Relaxed structures from a DFT study of one H2 molecule in amorphous sp²-bonded BN

They can include metastable forms, forms that only their symmetry keeps from distorting, and reference structures, such as a clean host or a free molecule. Many lattices were held, and may come from another functional. Learned potentials proposed many of the starting structures, and made any amorphous part.

A cell of the film with one added H2 (66 B, 2 H and 66 N atoms), relaxed in r2SCAN+rVV10:
134
Lattice="10.9552 0.1116 -0.0539 0.1115 10.958 -0.0725 -0.0525 -0.0723 10.4392" pbc="T T T"
B 2.258 9.923 -0.015
N 8.069 5.551 0.141
B 9.693 10.378 0.061
B 3.879 1.931 0.18
B 4.74 6.729 0.247
B 8.646 6.966 0.221
N 9.97 0.856 0.315
B 5.732 0.131 0.391
N 3.273 6.93 0.399
N 10.094 7.143 0.546
B 0.408 0.651 0.626
N 6.674 3.477 0.581
B 6.762 5.003 0.564
N 5.594 5.824 1.067
B 10.836 8.24 1.131
N 10.13 9.554 1.238
N 7.729 1.287 1.327
B 9.185 1.275 1.428
N 2.657 10.061 1.364
N 3.25 1.662 1.471
B 2.413 6.941 1.534
B 7.388 2.729 1.586
N 1.272 7.99 1.599
B 2.364 0.568 1.705
N 5.922 10.87 1.797
N 0.959 0.932 1.911
B 7.236 0.119 2.049
B 1.843 9.243 2.211
B 5.263 5.691 2.512
B 3.129 2.512 2.639
B 9.604 9.752 2.58
N 2.83 6.192 2.665
N 8.17 10.124 2.713
N 9.688 1.504 2.759
N 7.956 3.21 2.843
N 2.223 3.676 2.81
B 3.139 4.786 2.785
B 0.157 1.454 2.946
B 5.317 10.23 2.935
N 4.541 4.514 2.987
B 7.433 9.028 3.304
N 5.824 6.676 3.443
N 6.022 9.11 3.482
B 8.64 2.144 3.596
N 1.764 9.574 3.646
B 7.252 6.627 3.727
N 8.105 7.813 3.703
B 5.197 7.959 3.687
N 10.27 9.087 3.75
N 4.107 10.682 3.689
N 4.032 2.28 3.767
B 4.925 3.424 3.832
B 1.202 3.523 3.824
B 7.336 4.079 3.837
B 2.83 7.035 3.857
B 3.238 9.537 3.933
B 9.542 7.872 4
N 3.779 8.168 3.96
N 0.671 2.181 4.083
N 7.869 5.386 4.127
B 4.444 1.03 4.285
B 0.647 9.147 4.443
N 6.212 3.362 4.47
B 0.556 6.025 4.517
N 10.155 6.625 4.457
N 0.673 4.577 4.673
N 1.775 6.832 4.731
N 8.102 1.786 4.94
B 6.63 2.064 4.944
B 8.957 5.867 4.983
N 5.595 1.063 5.253
B 0.106 1.901 5.346
N 10.276 0.853 5.728
N 0.882 8.768 5.889
B 8.851 1.038 5.976
B 0.385 4.21 6.028
B 1.708 7.575 5.981
H 7.331 9.2 6.288
N 0.351 2.846 6.375
N 8.806 6.046 6.375
H 7.629 8.53 6.439
B 5.223 1.082 6.652
B 10.859 0.349 6.946
B 10.137 6.371 6.94
B 10.845 8.897 6.937
N 0.045 5.083 7.136
N 2.129 6.889 7.215
N 8.324 0.642 7.337
N 4.351 2.104 7.254
B 3.225 5.858 7.44
N 4.527 6.473 7.412
N 10.365 10.11 7.444
B 4.48 3.578 7.467
N 5.791 4.248 7.532
B 8 5.678 7.505
N 10.616 7.56 7.508
B 5.718 5.7 7.604
N 5.896 0.228 7.652
B 0.706 2.407 7.671
N 0.809 0.998 7.803
N 3.242 4.379 7.795
N 4.649 9.094 7.907
B 7.06 1.074 7.973
N 6.916 6.485 8.014
B 7.017 3.635 8.136
B 0.986 6.964 8.084
B 9.125 10.568 8.059
N 8.201 4.411 8.266
B 4.738 7.696 8.253
N 3.047 0.132 8.437
B 3.659 1.486 8.367
B 0.128 4.513 8.431
B 5.674 10.087 8.378
B 3.444 9.668 8.474
N 6.897 2.301 8.721
N 0.998 3.397 8.715
B 2.443 3.508 8.727
B 1.633 0.385 8.799
B 6.664 7.138 9.284
N 3.191 2.434 9.421
N 2.584 8.885 9.389
N 8.793 9.976 9.388
B 8.849 4.86 9.524
N 10.249 5.17 9.451
N 1.145 6.712 9.491
N 5.261 7.314 9.569
B 7.574 9.27 9.821
N 6.295 10.031 9.769
B 2.345 7.507 9.868
B 6.204 2.346 9.994
N 1.219 -0.047 10.072
B 10.854 6.317 10.068
N 7.671 7.84 10.118
N 5.166 1.353 10.332

A cell of the film with one added H2 (66 B, 2 H and 66 N atoms), relaxed in r2SCAN+rVV10:
134
Lattice="10.9552 0.1116 -0.0539 0.1115 10.958 -0.0725 -0.0525 -0.0723 10.4392" pbc="T T T"
B 2.253 9.922 -0.015
N 8.065 5.548 0.136
B 9.69 10.375 0.063
B 3.876 1.927 0.178
B 4.737 6.724 0.244
B 8.642 6.965 0.215
N 9.964 0.854 0.314
B 5.729 0.126 0.386
N 3.27 6.926 0.396
N 10.089 7.146 0.539
B 0.403 0.652 0.624
N 6.669 3.473 0.574
B 6.759 4.999 0.56
N 5.594 5.822 1.066
B 10.832 8.238 1.13
N 10.126 9.553 1.241
N 7.723 1.28 1.324
B 9.179 1.274 1.428
N 2.652 10.062 1.364
N 3.25 1.66 1.471
B 2.411 6.938 1.533
B 7.376 2.721 1.584
H 10.727 4.265 1.604
N 1.269 7.987 1.599
B 2.359 0.569 1.705
N 5.92 10.859 1.792
N 0.954 0.936 1.908
B 7.232 0.112 2.048
H 10.093 4.407 1.975
B 1.839 9.241 2.211
B 5.27 5.695 2.513
B 3.137 2.512 2.639
B 9.603 9.752 2.585
N 2.832 6.192 2.664
N 8.169 10.124 2.72
N 9.68 1.503 2.759
N 7.935 3.2 2.844
N 2.235 3.675 2.815
B 3.148 4.787 2.789
B 0.15 1.457 2.943
B 5.315 10.231 2.936
N 4.55 4.519 2.993
B 7.432 9.038 3.329
N 5.829 6.685 3.439
N 6.022 9.12 3.499
B 8.631 2.138 3.596
N 1.763 9.575 3.644
B 7.252 6.634 3.738
N 8.101 7.825 3.744
B 5.198 7.965 3.692
N 4.103 10.686 3.687
N 4.043 2.281 3.762
B 4.93 3.428 3.839
B 1.207 3.523 3.822
B 7.332 4.079 3.839
N 10.271 9.09 3.755
B 2.832 7.037 3.856
B 3.236 9.539 3.931
B 9.542 7.876 4.016
N 3.779 8.171 3.96
N 0.668 2.183 4.079
N 7.874 5.386 4.115
B 4.447 1.031 4.284
B 0.649 9.148 4.444
N 6.213 3.368 4.487
B 0.559 6.025 4.514
N 10.159 6.625 4.456
N 0.679 4.577 4.671
N 1.777 6.834 4.729
N 8.1 1.785 4.943
B 6.629 2.066 4.952
B 8.96 5.864 4.979
N 5.594 1.063 5.253
B 0.105 1.902 5.343
N 10.275 0.854 5.727
N 0.887 8.769 5.889
B 8.849 1.032 5.974
B 0.392 4.209 6.024
B 1.712 7.575 5.979
N 0.355 2.845 6.373
N 8.808 6.038 6.37
B 5.221 1.075 6.651
B 10.857 0.349 6.945
B 10.139 6.369 6.933
B 10.849 8.895 6.935
N 0.051 5.083 7.13
N 2.13 6.888 7.213
N 8.32 0.628 7.332
N 4.351 2.098 7.255
B 3.222 5.853 7.437
N 4.523 6.467 7.407
N 10.365 10.107 7.442
B 4.477 3.573 7.467
N 5.787 4.244 7.533
B 7.998 5.677 7.497
N 10.616 7.558 7.502
N 5.895 0.216 7.646
B 5.716 5.697 7.598
B 0.703 2.407 7.671
N 0.804 0.999 7.805
N 3.238 4.374 7.794
N 4.641 9.088 7.905
B 7.057 1.064 7.968
N 6.914 6.49 7.999
B 7.013 3.63 8.131
B 0.985 6.961 8.08
B 9.124 10.561 8.058
B 4.732 7.69 8.248
N 8.194 4.409 8.26
N 3.041 0.127 8.434
B 3.655 1.48 8.366
B 0.126 4.515 8.425
B 5.672 10.078 8.373
B 3.438 9.664 8.473
N 6.896 2.293 8.714
N 0.993 3.398 8.717
B 2.438 3.504 8.727
B 1.629 0.384 8.798
B 6.66 7.136 9.275
N 3.185 2.428 9.419
N 10.242 5.179 9.437
N 2.579 8.884 9.391
N 8.792 9.97 9.388
B 8.845 4.862 9.515
N 1.142 6.712 9.487
N 5.257 7.306 9.564
B 7.57 9.266 9.819
N 6.292 10.026 9.765
B 2.341 7.506 9.868
B 6.201 2.34 9.987
N 1.214 -0.048 10.071
B 10.847 6.323 10.059
N 7.665 7.836 10.112
N 5.162 1.349 10.327

A cell of the film with one added H2 (66 B, 2 H and 66 N atoms), relaxed in r2SCAN+rVV10:
134
Lattice="10.9552 0.1116 -0.0539 0.1115 10.958 -0.0725 -0.0525 -0.0723 10.4392" pbc="T T T"
B 2.257 9.914 -0.01
N 8.063 5.55 0.139
B 9.693 10.374 0.064
B 3.876 1.929 0.176
B 4.735 6.726 0.244
B 8.639 6.965 0.222
N 9.971 0.851 0.319
B 5.733 0.126 0.371
N 3.268 6.926 0.398
N 10.086 7.142 0.549
B 0.407 0.642 0.638
N 6.67 3.474 0.573
B 6.758 5 0.558
N 5.591 5.821 1.062
B 10.83 8.238 1.133
N 10.128 9.551 1.241
N 7.729 1.284 1.32
B 9.183 1.274 1.427
N 2.661 10.053 1.366
N 3.247 1.656 1.465
B 2.405 6.935 1.532
B 7.384 2.725 1.58
N 1.268 7.987 1.596
B 2.367 0.559 1.71
N 5.93 10.856 1.772
N 0.96 0.923 1.922
B 7.239 0.113 2.038
B 1.843 9.235 2.21
B 5.271 5.687 2.509
B 3.127 2.509 2.63
B 9.606 9.753 2.585
N 2.81 6.186 2.665
N 8.173 10.125 2.715
N 9.683 1.502 2.759
N 7.949 3.208 2.838
N 2.222 3.672 2.804
B 3.136 4.785 2.781
B 0.151 1.454 2.949
B 5.319 10.221 2.907
N 4.538 4.518 2.985
B 7.436 9.032 3.312
N 5.834 6.671 3.437
N 6.024 9.106 3.466
B 8.635 2.142 3.594
N 1.771 9.567 3.642
B 7.258 6.628 3.736
N 8.106 7.822 3.737
B 5.202 7.954 3.676
N 4.116 10.675 3.656
N 4.035 2.277 3.751
B 4.923 3.424 3.826
B 1.201 3.527 3.819
B 7.336 4.079 3.833
N 10.275 9.092 3.756
B 2.83 7.032 3.856
N 3.785 8.161 3.95
B 3.248 9.53 3.919
B 9.545 7.878 4.017
N 0.658 2.191 4.081
N 7.878 5.384 4.123
B 4.445 1.022 4.268
B 0.655 9.148 4.444
N 6.21 3.364 4.468
B 0.563 6.029 4.521
N 10.162 6.629 4.463
N 0.683 4.582 4.674
N 1.782 6.835 4.739
N 8.097 1.784 4.938
B 6.623 2.064 4.94
B 8.963 5.865 4.984
N 5.585 1.064 5.246
H 2.317 0.64 5.404
B 0.107 1.91 5.353
N 10.275 0.867 5.74
N 0.889 8.773 5.891
B 8.846 1.036 5.974
B 0.404 4.214 6.03
B 1.715 7.581 5.986
H 2.518 0.349 6.063
N 0.38 2.849 6.381
N 8.808 6.045 6.374
B 5.215 1.085 6.645
B 10.139 6.373 6.935
B 10.849 8.9 6.936
B 10.845 0.362 6.965
N 0.05 5.087 7.134
N 2.131 6.894 7.221
N 8.315 0.628 7.332
N 4.353 2.108 7.261
B 3.224 5.861 7.441
N 4.526 6.476 7.405
N 10.361 10.109 7.444
B 4.479 3.581 7.47
N 5.79 4.253 7.531
B 7.999 5.684 7.501
N 10.617 7.562 7.505
N 5.889 0.223 7.637
B 5.718 5.706 7.598
B 0.704 2.418 7.688
N 0.771 1.012 7.846
N 3.242 4.384 7.8
N 4.634 9.096 7.901
B 7.052 1.068 7.964
N 6.915 6.497 8.004
B 7.014 3.636 8.13
B 0.984 6.965 8.085
B 9.119 10.562 8.06
B 4.729 7.697 8.248
N 8.195 4.415 8.263
N 3.029 0.137 8.438
B 3.656 1.49 8.371
B 0.128 4.523 8.431
B 5.67 10.083 8.361
B 3.433 9.671 8.476
N 6.895 2.298 8.71
N 0.998 3.412 8.727
B 2.442 3.516 8.733
B 1.617 0.39 8.816
B 6.658 7.142 9.279
N 3.187 2.438 9.423
N 10.241 5.178 9.445
N 2.582 8.883 9.391
N 8.793 9.972 9.39
B 8.844 4.863 9.52
N 1.139 6.714 9.492
N 5.255 7.315 9.565
B 7.572 9.267 9.817
N 6.295 10.029 9.75
B 2.341 7.505 9.869
B 6.201 2.344 9.984
N 1.325 10.899 10.011
B 10.847 6.321 10.068
N 7.664 7.839 10.119
N 5.162 1.349 10.318

A cell of the film with one added H2 (66 B, 2 H and 66 N atoms), relaxed in r2SCAN+rVV10:
134
Lattice="10.9552 0.1116 -0.0539 0.1115 10.958 -0.0725 -0.0525 -0.0723 10.4392" pbc="T T T"
B 2.254 9.947 -0.027
N 8.076 5.552 0.146
B 9.69 10.38 0.06
B 3.882 1.929 0.164
H 2.497 4.801 0.218
B 8.652 6.968 0.222
N 9.961 0.861 0.303
B 4.751 6.754 0.257
B 5.733 0.129 0.386
N 3.292 6.993 0.424
H 2.099 4.22 0.472
N 10.1 7.147 0.546
B 0.403 0.673 0.606
N 6.675 3.48 0.576
B 6.766 5.006 0.563
N 5.598 5.832 1.069
B 10.835 8.248 1.133
N 10.124 9.56 1.239
N 7.722 1.285 1.326
B 9.178 1.275 1.422
N 2.644 10.084 1.357
N 3.242 1.686 1.457
B 2.417 6.967 1.547
B 7.385 2.731 1.584
N 1.27 8.007 1.604
B 2.353 0.593 1.688
N 5.919 10.861 1.791
N 0.95 0.958 1.891
B 7.231 0.116 2.05
B 1.836 9.263 2.209
B 5.271 5.694 2.514
B 3.137 2.515 2.645
B 9.601 9.755 2.585
N 2.806 6.186 2.665
N 8.166 10.125 2.72
N 9.681 1.503 2.751
N 7.955 3.214 2.84
B 3.136 4.788 2.803
B 0.15 1.459 2.938
N 2.23 3.669 2.859
B 5.313 10.228 2.931
N 4.54 4.522 2.989
B 7.429 9.036 3.326
N 5.825 6.679 3.447
N 6.017 9.113 3.489
B 8.636 2.143 3.591
N 1.761 9.584 3.646
B 7.249 6.634 3.747
N 8.098 7.826 3.747
B 5.191 7.96 3.69
N 4.104 10.683 3.683
N 4.053 2.276 3.755
B 4.933 3.428 3.83
B 1.196 3.514 3.847
B 7.34 4.084 3.837
N 10.27 9.09 3.752
B 2.821 7.033 3.857
B 3.234 9.539 3.929
B 9.539 7.878 4.018
N 3.771 8.167 3.953
N 0.66 2.17 4.085
N 7.871 5.391 4.13
B 4.453 1.027 4.278
B 0.647 9.146 4.444
N 6.217 3.367 4.472
B 0.552 6.02 4.524
N 10.156 6.63 4.462
N 0.653 4.571 4.683
N 1.776 6.821 4.739
N 8.1 1.783 4.934
B 6.632 2.065 4.94
B 8.961 5.869 4.988
N 5.602 1.059 5.243
B 0.071 1.886 5.335
N 10.26 0.821 5.704
N 0.884 8.759 5.89
B 8.84 1.018 5.964
B 0.348 4.2 6.032
B 1.711 7.566 5.986
N 0.272 2.836 6.367
N 8.813 6.041 6.38
B 5.229 1.075 6.641
B 10.852 0.325 6.919
B 10.848 8.884 6.939
B 10.143 6.364 6.951
N 0.044 5.076 7.148
N 4.359 2.1 7.239
N 2.133 6.883 7.221
N 8.319 0.626 7.327
B 3.227 5.848 7.445
N 4.528 6.464 7.415
N 10.357 10.096 7.436
B 4.486 3.572 7.469
N 5.797 4.244 7.54
B 8.006 5.678 7.507
N 10.623 7.551 7.52
N 5.896 0.219 7.644
B 0.676 2.387 7.646
B 5.723 5.697 7.605
N 0.808 0.98 7.762
N 3.244 4.37 7.801
N 4.648 9.086 7.901
B 7.059 1.066 7.968
N 6.92 6.489 8.005
B 7.025 3.632 8.14
B 0.996 6.963 8.096
B 9.121 10.558 8.053
B 3.655 1.472 8.337
N 8.207 4.413 8.276
B 4.74 7.69 8.25
N 3.042 0.122 8.398
B 0.131 4.496 8.436
B 5.675 10.079 8.372
B 3.44 9.665 8.456
N 6.906 2.293 8.718
N 0.99 3.363 8.687
B 2.437 3.486 8.722
B 1.632 0.385 8.768
B 6.67 7.138 9.279
N 3.189 2.402 9.396
N 2.576 8.902 9.382
N 8.793 9.972 9.386
B 8.862 4.859 9.533
N 10.268 5.159 9.468
N 1.16 6.72 9.503
N 5.269 7.314 9.566
B 7.574 9.267 9.82
N 6.295 10.028 9.764
B 2.351 7.533 9.881
B 6.209 2.343 9.99
N 1.224 -0.017 10.054
B 10.866 6.317 10.075
N 7.674 7.838 10.118
N 5.172 1.353 10.331

A cell of the film with one added H2 (66 B, 2 H and 66 N atoms), relaxed in r2SCAN+rVV10:
134
Lattice="10.9552 0.1116 -0.0539 0.1115 10.958 -0.0725 -0.0525 -0.0723 10.4392" pbc="T T T"
B 2.293 9.936 -0.013
N 8.117 5.577 0.143
B 9.731 10.392 0.068
B 3.914 1.943 0.185
B 4.787 6.768 0.247
B 8.689 6.991 0.227
N 10.004 0.871 0.321
B 5.77 0.159 0.395
N 3.317 6.954 0.403
B 0.442 0.664 0.632
N 6.726 3.503 0.581
B 6.812 5.03 0.558
N 10.136 7.162 0.55
N 5.651 5.862 1.05
B 10.876 8.255 1.141
N 10.166 9.568 1.247
N 7.763 1.302 1.336
B 9.219 1.283 1.438
N 2.689 10.07 1.368
N 3.282 1.663 1.47
B 2.459 6.954 1.54
B 7.436 2.751 1.586
N 1.311 7.999 1.612
B 2.395 0.576 1.707
N 5.948 10.895 1.802
N 0.992 0.943 1.916
B 7.263 0.136 2.055
B 1.875 9.255 2.219
B 5.305 5.69 2.48
B 3.158 2.517 2.631
B 9.629 9.763 2.587
B 3.188 4.784 2.746
N 2.874 6.194 2.667
N 8.192 10.129 2.712
N 9.721 1.504 2.769
N 8.012 3.233 2.841
N 2.259 3.686 2.806
N 4.595 4.482 2.883
B 5.337 10.241 2.93
B 0.19 1.464 2.951
B 7.449 9.037 3.304
N 5.834 6.665 3.45
N 6.035 9.107 3.457
B 8.677 2.16 3.6
B 7.263 6.635 3.749
N 8.115 7.829 3.735
B 5.211 7.959 3.676
N 1.788 9.596 3.651
N 4.136 10.692 3.698
N 4.061 2.288 3.756
B 4.966 3.42 3.775
B 1.235 3.542 3.819
B 7.373 4.094 3.828
N 10.291 9.098 3.758
B 2.849 7.044 3.854
B 3.261 9.55 3.939
B 9.557 7.886 4.015
N 3.796 8.176 3.959
N 0.702 2.201 4.082
N 7.89 5.399 4.144
B 4.47 1.045 4.289
N 6.239 3.375 4.438
B 0.672 9.161 4.447
B 0.575 6.045 4.511
N 10.174 6.638 4.46
N 0.707 4.597 4.669
N 1.78 6.866 4.715
N 8.128 1.806 4.942
B 6.654 2.085 4.938
B 8.981 5.883 4.993
N 5.615 1.093 5.262
B 0.14 1.921 5.348
H 4.029 5.08 5.28
H 3.431 4.646 5.387
N 10.304 0.878 5.732
N 0.911 8.79 5.896
B 8.877 1.057 5.977
B 0.42 4.228 6.025
B 1.732 7.593 5.976
N 0.398 2.865 6.375
N 8.835 6.072 6.383
B 5.249 1.117 6.662
B 10.169 6.391 6.942
B 10.877 8.917 6.943
B 10.886 0.371 6.95
N 0.074 5.1 7.132
N 2.158 6.904 7.211
N 8.353 0.656 7.339
N 4.378 2.14 7.274
N 10.393 10.129 7.446
B 4.51 3.611 7.515
B 8.031 5.711 7.514
B 3.254 5.886 7.482
N 4.555 6.503 7.45
N 10.649 7.579 7.515
N 5.821 4.281 7.557
B 5.75 5.734 7.632
N 5.926 0.259 7.655
B 0.741 2.427 7.675
N 0.832 1.018 7.812
N 3.278 4.416 7.878
N 4.685 9.126 7.906
B 7.092 1.099 7.975
N 6.951 6.524 8.023
B 7.052 3.664 8.144
B 1.021 6.988 8.087
B 9.155 10.588 8.065
N 8.235 4.442 8.271
B 4.774 7.735 8.268
N 3.071 0.152 8.431
B 3.677 1.507 8.373
B 0.161 4.534 8.428
B 5.711 10.117 8.38
B 3.476 9.693 8.471
N 6.937 2.327 8.723
N 1.024 3.416 8.719
B 1.659 0.403 8.803
B 2.468 3.53 8.767
B 6.704 7.18 9.294
N 3.205 2.436 9.439
N 10.29 5.196 9.449
N 2.624 8.903 9.389
N 8.83 9.995 9.394
B 8.891 4.887 9.525
N 1.187 6.735 9.493
N 5.305 7.371 9.582
B 7.611 9.297 9.832
N 6.334 10.061 9.772
B 2.387 7.527 9.872
B 6.245 2.373 9.997
N 1.25 -0.036 10.076
B 10.896 6.339 10.07
N 7.711 7.869 10.135
N 5.207 1.384 10.34

A cell of the film with one added H2 (66 B, 2 H and 66 N atoms), relaxed in r2SCAN+rVV10:
134
Lattice="10.9552 0.1116 -0.0539 0.1115 10.958 -0.0725 -0.0525 -0.0723 10.4392" pbc="T T T"
B 2.233 9.881 -0.028
B 9.667 10.335 0.049
N 8.043 5.509 0.129
B 3.853 1.889 0.167
B 4.714 6.687 0.234
B 8.62 6.925 0.209
N 9.944 0.813 0.302
B 5.706 0.088 0.377
N 3.247 6.888 0.386
N 10.068 7.101 0.533
B 0.383 0.609 0.614
N 6.648 3.435 0.569
B 6.737 4.96 0.552
N 5.569 5.782 1.054
B 10.809 8.198 1.119
N 10.103 9.511 1.226
N 7.703 1.244 1.315
B 9.159 1.233 1.416
N 2.632 10.019 1.351
N 3.224 1.621 1.458
B 2.386 6.9 1.522
B 7.363 2.687 1.574
N 1.246 7.949 1.586
B 2.339 0.526 1.693
N 5.896 10.827 1.783
N 0.934 0.889 1.898
B 7.21 0.077 2.037
B 1.817 9.201 2.199
B 5.24 5.65 2.499
B 3.103 2.471 2.626
B 9.579 9.711 2.569
N 9.662 1.461 2.747
N 2.8 6.151 2.653
N 8.145 10.083 2.702
N 7.931 3.169 2.83
N 2.197 3.635 2.797
B 3.113 4.746 2.772
B 0.132 1.412 2.933
B 5.291 10.19 2.922
N 4.515 4.475 2.974
B 7.407 8.989 3.295
N 5.799 6.636 3.428
N 5.997 9.071 3.472
B 8.616 2.103 3.584
N 1.738 9.533 3.632
B 7.226 6.587 3.716
N 8.079 7.774 3.696
B 5.171 7.919 3.675
N 10.244 9.047 3.739
N 4.08 10.642 3.675
N 4.006 2.239 3.753
B 4.899 3.383 3.819
B 1.176 3.483 3.81
B 7.311 4.038 3.823
B 2.803 6.995 3.845
N 3.752 8.127 3.947
B 3.211 9.496 3.92
B 9.515 7.832 3.991
N 0.645 2.141 4.069
N 7.843 5.345 4.115
B 4.418 0.99 4.271
N 10.13 6.585 4.446
B 0.622 9.106 4.431
N 6.187 3.32 4.455
B 0.53 5.985 4.505
N 0.648 4.537 4.66
N 1.749 6.792 4.719
N 8.077 1.746 4.928
B 6.605 2.022 4.93
B 8.932 5.826 4.971
N 5.569 1.022 5.239
B 0.081 1.861 5.333
N 10.251 0.813 5.716
N 0.858 8.729 5.878
B 8.826 0.998 5.964
B 0.362 4.17 6.015
B 1.684 7.535 5.969
H 7.379 9.166 6.318
N 0.328 2.806 6.362
N 8.78 6.004 6.364
H 7.654 8.482 6.454
B 5.198 1.039 6.638
B 10.835 0.309 6.934
B 10.113 6.33 6.927
B 10.821 8.857 6.926
N 0.02 5.043 7.123
N 4.327 2.061 7.24
N 2.105 6.849 7.203
N 8.301 0.603 7.326
B 3.2 5.816 7.426
N 4.502 6.431 7.398
N 10.341 10.07 7.433
B 4.456 3.536 7.454
N 5.766 4.206 7.519
B 7.975 5.636 7.493
N 10.592 7.519 7.495
N 5.873 0.185 7.638
B 5.693 5.658 7.591
B 0.682 2.367 7.658
N 0.785 0.958 7.791
N 3.217 4.337 7.782
N 4.624 9.052 7.893
B 7.035 1.033 7.961
N 6.89 6.443 8.001
B 9.101 10.528 8.048
B 6.991 3.593 8.123
B 0.961 6.923 8.071
B 4.713 7.654 8.239
N 8.175 4.369 8.254
N 3.022 0.089 8.424
B 3.635 1.444 8.354
B 0.103 4.473 8.418
B 5.65 10.045 8.364
B 3.419 9.626 8.461
N 6.872 2.259 8.708
N 0.974 3.357 8.703
B 2.418 3.466 8.714
B 1.609 0.344 8.786
B 6.637 7.096 9.271
N 3.166 2.392 9.407
N 10.224 5.129 9.438
N 2.56 8.843 9.377
N 8.767 9.934 9.376
B 8.824 4.818 9.512
N 1.119 6.671 9.478
N 5.234 7.272 9.556
B 7.548 9.227 9.808
N 6.269 9.989 9.756
B 2.32 7.465 9.856
B 6.178 2.304 9.981
N 1.305 10.869 9.986
B 10.828 6.276 10.055
N 7.644 7.798 10.105
N 5.14 1.311 10.319

A cell of the film with one added H2 (66 B, 2 H and 66 N atoms), relaxed in r2SCAN+rVV10:
134
Lattice="10.8452 0.2062 -0.0122 0.2051 10.6247 0.0853 -0.0116 0.0853 10.9186" pbc="T T T"
N 4.737 0.264 0.098
N 6.772 1.632 0.134
B 10.406 2.669 0.252
N 2.494 3.756 0.263
B 3.39 4.909 0.361
N 10.801 1.314 0.628
B 1.038 7.731 0.605
B 1.384 1.161 0.918
N 10.571 7.463 0.887
B 10.137 10.77 0.942
N 8.868 4.987 1.039
B 5.664 5.648 0.984
B 3.203 8.922 1.129
N 0.101 3.505 1.162
N 4.458 4.925 1.323
B 1.492 3.709 1.366
B 6.955 1.243 1.521
N 1.995 8.22 1.603
B 5.008 10.543 1.553
B 10.019 4.584 1.823
B 8.112 6.018 1.783
N 6.675 5.948 1.993
N 4.091 9.557 2.073
N 1.992 1.224 2.228
B 10.04 7.624 2.204
N 5.807 0.651 2.255
N 8.121 1.715 2.303
N 9.744 10.365 2.327
B 2.872 2.405 2.493
B 4.544 4.104 2.525
N 2.139 3.714 2.631
N 4.247 2.626 2.653
N 8.868 6.932 2.664
B 8.908 0.744 3.048
B 5.438 1.843 2.959
B 1.532 7.902 2.986
N 10.244 4.972 3.224
N 10.928 8.31 3.161
B 10.741 9.721 3.183
B 7.772 2.645 3.349
B 1.759 0.409 3.404
B 6.256 5.744 3.395
B 3.938 9.683 3.543
N 5.326 4.659 3.574
B 9.531 6.135 3.711
N 6.407 2.55 3.772
B 1.724 3.952 3.996
N 0.729 10.425 4.035
N 3.016 0.125 4.086
B 10.182 3.732 4.063
N 2.274 7.344 4.057
N 8.835 3.223 4.228
B 3.694 7.457 4.441
N 4.455 8.696 4.429
B 5.772 3.635 4.5
N 9.107 0.833 4.553
N 0.657 3.102 4.614
N 6.756 6.379 4.646
N 2.458 4.972 4.655
B 10.488 0.646 4.934
B 1.706 6.221 4.864
N 9.333 6.337 5.135
B 8.65 2.111 5.221
N 4.326 6.421 5.172
B 3.271 0.544 5.438
B 7.947 6.004 5.402
B 1.175 2.063 5.473
B 5.662 6.907 5.458
B 3.479 5.349 5.604
N 2.608 1.804 5.816
B 4.86 9.077 5.797
N 5.751 3.624 5.941
N 0.194 1.179 6.119
N 0.89 6.129 6.081
B 10.305 6.211 6.212
B 7.202 3.789 6.306
N 8.007 2.52 6.426
N 5.682 8.052 6.432
N 4.392 10.368 6.353
N 7.705 5.1 6.545
B 5.24 2.475 6.707
N 5.976 1.256 7.044
N 3.162 5.23 7.027
H 9.429 9.197 6.99
B 1.79 5.701 7.224
H 10.138 9.022 7.151
B 2.789 2.069 7.268
B 4.987 0.201 7.435
B 7.314 1.686 7.427
B 0.368 1.268 7.54
N 4.063 2.609 7.62
N 9.771 5.954 7.553
B 8.382 5.576 7.72
B 4.286 5.526 7.918
B 5.579 7.744 7.866
N 1.685 1.665 8.115
N 4.553 6.902 8.429
N 5.241 4.587 8.542
N 10.181 1.242 8.578
N 1.246 5.858 8.553
B 10.657 5.955 8.674
N 6.67 8.208 8.747
N 7.788 1.799 8.773
B 4.62 3.299 8.799
N 5.161 10.151 8.806
N 7.557 5.88 8.901
B 9.172 2.212 9.102
B 6.492 9.544 9.167
B 6.247 5.452 9.32
B 7.662 7.34 9.306
B 1.739 0.972 9.403
N 1.332 10.233 9.521
B 10.752 10.799 9.564
B 1.953 6.521 9.653
B 7.328 1.033 9.919
B 4.468 6.572 9.884
B 2.036 9.069 9.946
N 7.537 10.175 9.899
N 10.069 5.812 9.996
N 4.459 2.646 10.104
N 9.521 3.232 10.119
N 1.344 7.781 10.082
N 8.719 7.943 10.105
B 4.391 10.11 10.107
B 8.691 9.401 10.248
N 3.194 6.081 10.34
N 5.716 6.183 10.513
N 2.201 1.496 10.649
B 3.049 2.672 10.616
B 9.366 4.718 10.566
B 9.797 7.115 10.63
N 3.376 9.188 10.572
N 9.852 10.21 10.627
B 5.298 1.627 10.677
